Relaxed structures from a DFT study of these cases:
- Cu (Fm-3m)
- pseudomorphic Cu on fcc Co(111)

They can include metastable forms and reference structures, such as a clean host or a free molecule. Learned potentials proposed many of the starting structures, and made any amorphous part.

A clean slab (Co8, net moment 14.7 μB), relaxed in r2SCAN+rVV10 with the first 2 atoms held:
8
Lattice="2.4772 0 0 1.2386 2.1453 0 0 0 36.2" pbc="T T F"
Co 1.239 0.715 2
Co 2.477 1.43 4.023
Co 0 0 6.054
Co 1.239 0.715 8.075
Co 2.477 1.43 10.099
Co 0 0 12.118
Co 1.239 0.715 14.159
Co 2.477 1.43 16.107

Whole layers (Co8Cu, net moment 14.6 μB), relaxed in r2SCAN+rVV10 with the first 2 atoms held:
9
Lattice="2.4772 0 0 1.2386 2.1453 0 0 0 36.2" pbc="T T F"
Co 1.239 0.715 2
Co 2.477 1.43 4.023
Co 0 0 6.052
Co 1.239 0.715 8.07
Co 2.477 1.43 10.091
Co 0 0 12.11
Co 1.239 0.715 14.135
Co 2.477 1.43 16.121
Cu 0 0 18.193

Whole layers (Co8Cu, net moment 14.6 μB), relaxed in r2SCAN+rVV10 with the first 2 atoms held:
9
Lattice="2.4772 0 0 1.2386 2.1453 0 0 0 36.2" pbc="T T F"
Co 1.239 0.715 2
Co 2.477 1.43 4.023
Co 0 0 6.053
Co 1.239 0.715 8.071
Co 2.477 1.43 10.093
Co 0 0 12.112
Co 1.239 0.715 14.142
Co 2.477 1.43 16.115
Cu 1.239 0.715 18.199

A clean slab (Co8, net moment 13.1 μB), relaxed in PBEsol with the first 2 atoms held:
8
Lattice="2.4512 0 0 1.2256 2.1228 0 0 0 35.8206" pbc="T T F"
Co 1.226 0.708 1.979
Co 2.451 1.415 3.98
Co 0 0 6.004
Co 1.226 0.708 7.989
Co 2.451 1.415 10.004
Co 0 0 11.986
Co 1.226 0.708 14.022
Co 2.451 1.415 15.96

Whole layers (Co8Cu, net moment 13 μB), relaxed in PBEsol with the first 2 atoms held:
9
Lattice="2.4512 0 0 1.2256 2.1228 0 0 0 35.8206" pbc="T T F"
Co 1.226 0.708 1.979
Co 2.451 1.415 3.98
Co 0 0 6.005
Co 1.226 0.708 7.992
Co 2.451 1.415 10.005
Co 0 0 11.994
Co 1.226 0.708 14.019
Co 2.451 1.415 15.969
Cu 0 0 18.051

A clean slab (Co8, net moment 13.2 μB), relaxed in rev-vdW-DF2 with the first 2 atoms held:
8
Lattice="2.473 0 0 1.2365 2.1416 0 0 0 36.1381" pbc="T T F"
Co 1.236 0.714 1.997
Co 2.473 1.428 4.016
Co 0 0 6.058
Co 1.236 0.714 8.061
Co 2.473 1.428 10.094
Co 0 0 12.095
Co 1.236 0.714 14.149
Co 2.473 1.428 16.106

Whole layers (Co8Cu, net moment 13.1 μB), relaxed in rev-vdW-DF2 with the first 2 atoms held:
9
Lattice="2.473 0 0 1.2365 2.1416 0 0 0 36.1381" pbc="T T F"
Co 1.236 0.714 1.997
Co 2.473 1.428 4.016
Co 0 0 6.058
Co 1.236 0.714 8.064
Co 2.473 1.428 10.096
Co 0 0 12.102
Co 1.236 0.714 14.147
Co 2.473 1.428 16.113
Cu 0 0 18.229

A clean slab (Co8, net moment 13.7 μB), relaxed in RPBE with the first 2 atoms held:
8
Lattice="2.5149 0 0 1.2574 2.178 0 0 0 36.7506" pbc="T T F"
Co 1.257 0.726 2.03
Co 2.515 1.452 4.084
Co 0 0 6.157
Co 1.257 0.726 8.196
Co 2.515 1.452 10.259
Co 0 0 12.294
Co 1.257 0.726 14.381
Co 2.515 1.452 16.362

Whole layers (Co8Cu, net moment 13.6 μB), relaxed in RPBE with the first 2 atoms held:
9
Lattice="2.5149 0 0 1.2574 2.178 0 0 0 36.7506" pbc="T T F"
Co 1.257 0.726 2.03
Co 2.515 1.452 4.084
Co 0 0 6.159
Co 1.257 0.726 8.199
Co 2.515 1.452 10.262
Co 0 0 12.303
Co 1.257 0.726 14.378
Co 2.515 1.452 16.377
Cu 0 0 18.529

Whole layers (Co8Cu2, net moment 14.7 μB), relaxed in r2SCAN+rVV10 with the first 2 atoms held:
10
Lattice="2.4772 0 0 1.2386 2.1453 0 0 0 36.2" pbc="T T F"
Co 1.239 0.715 2
Co 2.477 1.43 4.023
Co 0 0 6.054
Co 1.239 0.715 8.075
Co 2.477 1.43 10.098
Co 0 0 12.121
Co 1.239 0.715 14.148
Co 2.477 1.43 16.146
Cu 0 0 18.232
Cu 1.239 0.715 20.294

Whole layers (Co8Cu2, net moment 14.7 μB), relaxed in r2SCAN+rVV10 with the first 2 atoms held:
10
Lattice="2.4772 0 0 1.2386 2.1453 0 0 0 36.2" pbc="T T F"
Co 1.239 0.715 2
Co 2.477 1.43 4.023
Co 0 0 6.054
Co 1.239 0.715 8.075
Co 2.477 1.43 10.098
Co 1.239 2.145 12.12
Co 1.239 0.715 14.147
Co 2.477 1.429 16.146
Cu 1.239 2.145 18.235
Cu 2.477 1.43 20.303

Whole layers (Co8Cu2, net moment 12.9 μB), relaxed in PBEsol with the first 2 atoms held:
10
Lattice="2.4512 0 0 1.2256 2.1228 0 0 0 35.8206" pbc="T T F"
Co 1.226 0.708 1.979
Co 2.451 1.415 3.98
Co 0 0 6.005
Co 1.226 0.708 7.992
Co 2.451 1.415 10.005
Co 0 0 11.993
Co 1.226 0.708 14.014
Co 2.451 1.415 15.969
Cu 0 0 18.056
Cu 1.225 0.708 20.138

Whole layers (Co8Cu2, net moment 13.1 μB), relaxed in rev-vdW-DF2 with the first 2 atoms held:
10
Lattice="2.473 0 0 1.2365 2.1416 0 0 0 36.1381" pbc="T T F"
Co 1.236 0.714 1.997
Co 2.473 1.428 4.016
Co 0 0 6.058
Co 1.236 0.714 8.063
Co 2.473 1.428 10.094
Co 0 0 12.101
Co 1.237 0.714 14.14
Co 2.473 1.428 16.111
Cu 0 0 18.225
Cu 1.237 0.714 20.342

Whole layers (Co8Cu2, net moment 13.6 μB), relaxed in RPBE with the first 2 atoms held:
10
Lattice="2.5149 0 0 1.2574 2.178 0 0 0 36.7506" pbc="T T F"
Co 1.257 0.726 2.03
Co 2.515 1.452 4.084
Co 0 0 6.157
Co 1.257 0.726 8.198
Co 2.515 1.452 10.259
Co 0 0 12.3
Co 1.257 0.726 14.371
Co 2.515 1.452 16.375
Cu 0 0 18.527
Cu 1.257 0.726 20.677

Whole layers (Co8Cu3, net moment 14.6 μB), relaxed in r2SCAN+rVV10 with the first 2 atoms held:
11
Lattice="2.4772 0 0 1.2386 2.1453 0 0 0 36.2" pbc="T T F"
Co 1.239 0.715 2
Co 2.477 1.43 4.023
Co 1.239 2.145 6.054
Co 1.239 0.714 8.075
Co 2.477 1.429 10.097
Co 1.239 2.144 12.119
Co 1.239 0.714 14.145
Co 2.477 1.429 16.138
Cu 1.239 2.144 18.23
Cu 1.239 0.714 20.304
Cu 2.477 1.429 22.371

Whole layers (Co8Cu3, net moment 14.6 μB), relaxed in r2SCAN+rVV10 with the first 2 atoms held:
11
Lattice="2.4772 0 0 1.2386 2.1453 0 0 0 36.2" pbc="T T F"
Co 1.239 0.715 2
Co 2.477 1.43 4.023
Co 1.239 2.145 6.05
Co 1.239 0.715 8.068
Co 2.477 1.43 10.088
Co 1.239 2.145 12.107
Co 1.239 0.714 14.131
Co 2.477 1.43 16.124
Cu 1.239 2.144 18.214
Cu 1.239 0.714 20.293
Cu 1.239 2.144 22.365

Whole layers (Co8Cu3, net moment 13 μB), relaxed in PBEsol with the first 2 atoms held:
11
Lattice="2.4512 0 0 1.2256 2.1228 0 0 0 35.8206" pbc="T T F"
Co 1.226 0.708 1.979
Co 2.451 1.415 3.98
Co 0 0 6.005
Co 1.226 0.708 7.992
Co 2.451 1.415 10.006
Co 0 0 11.994
Co 1.226 0.708 14.017
Co 2.451 1.415 15.974
Cu 1.226 2.123 18.067
Cu 1.226 0.707 20.157
Cu 2.451 1.415 22.243

Whole layers (Co8Cu3, net moment 13.1 μB), relaxed in rev-vdW-DF2 with the first 2 atoms held:
11
Lattice="2.473 0 0 1.2365 2.1416 0 0 0 36.1381" pbc="T T F"
Co 1.236 0.714 1.997
Co 2.473 1.428 4.016
Co 0 0 6.059
Co 1.236 0.714 8.066
Co 2.473 1.428 10.098
Co 2.473 0.001 12.105
Co 1.236 0.715 14.147
Co 2.473 1.428 16.122
Cu 2.473 0.001 18.243
Cu 1.237 0.714 20.364
Cu 2.473 1.426 22.491

Whole layers (Co8Cu3, net moment 13.6 μB), relaxed in RPBE with the first 2 atoms held:
11
Lattice="2.5149 0 0 1.2574 2.178 0 0 0 36.7506" pbc="T T F"
Co 1.257 0.726 2.03
Co 2.515 1.452 4.084
Co 0 0 6.158
Co 1.257 0.726 8.198
Co 2.515 1.452 10.261
Co 0 0 12.301
Co 1.257 0.726 14.375
Co 2.515 1.452 16.38
Cu 1.257 2.178 18.541
Cu 1.257 0.725 20.698
Cu 2.515 1.451 22.858

Whole layers (Co8Cu, net moment 14.5 μB), relaxed in r2SCAN+rVV10 with the first 2 atoms held:
9
Lattice="2.4772 0 0 1.2386 2.1453 0 0 0 36.2" pbc="T T F"
Co 1.239 0.715 2
Co 2.477 1.43 4.023
Co 0 0 6.052
Co 1.239 0.715 8.071
Co 2.477 1.43 10.092
Co 0 0 12.119
Co 1.239 0.715 14.113
Cu 2.477 1.43 16.211
Co 0 0 18.297

Whole layers (Co8Cu, net moment 14.5 μB), relaxed in r2SCAN+rVV10 with the first 2 atoms held:
9
Lattice="2.4772 0 0 1.2386 2.1453 0 0 0 36.2" pbc="T T F"
Co 1.239 0.715 2
Co 2.477 1.43 4.023
Co 0 0 6.053
Co 1.239 0.715 8.072
Co 2.477 1.43 10.093
Co 0 0 12.122
Co 1.239 0.715 14.112
Cu 2.477 1.43 16.215
Co 1.239 0.715 18.302

Whole layers (Co8Cu, net moment 13 μB), relaxed in PBEsol with the first 2 atoms held:
9
Lattice="2.4512 0 0 1.2256 2.1228 0 0 0 35.8206" pbc="T T F"
Co 1.226 0.708 1.979
Co 2.451 1.415 3.98
Co 0 0 6
Co 1.226 0.708 7.996
Co 2.451 1.415 9.994
Co 0 0 12.01
Co 1.226 0.708 13.974
Cu 2.451 1.415 16.067
Co 0 0 18.131

Whole layers (Co8Cu, net moment 13.1 μB), relaxed in rev-vdW-DF2 with the first 2 atoms held:
9
Lattice="2.473 0 0 1.2365 2.1416 0 0 0 36.1381" pbc="T T F"
Co 1.236 0.714 1.997
Co 2.473 1.428 4.016
Co 0 0 6.054
Co 1.236 0.714 8.068
Co 2.473 1.428 10.084
Co 0 0 12.117
Co 1.236 0.714 14.099
Cu 2.473 1.428 16.219
Co 0 0 18.314

Whole layers (Co8Cu, net moment 13.7 μB), relaxed in RPBE with the first 2 atoms held:
9
Lattice="2.5149 0 0 1.2574 2.178 0 0 0 36.7506" pbc="T T F"
Co 1.257 0.726 2.03
Co 2.515 1.452 4.084
Co 0 0 6.155
Co 1.257 0.726 8.203
Co 2.515 1.452 10.252
Co 0 0 12.321
Co 1.257 0.726 14.333
Cu 2.515 1.452 16.496
Co 0 0 18.626
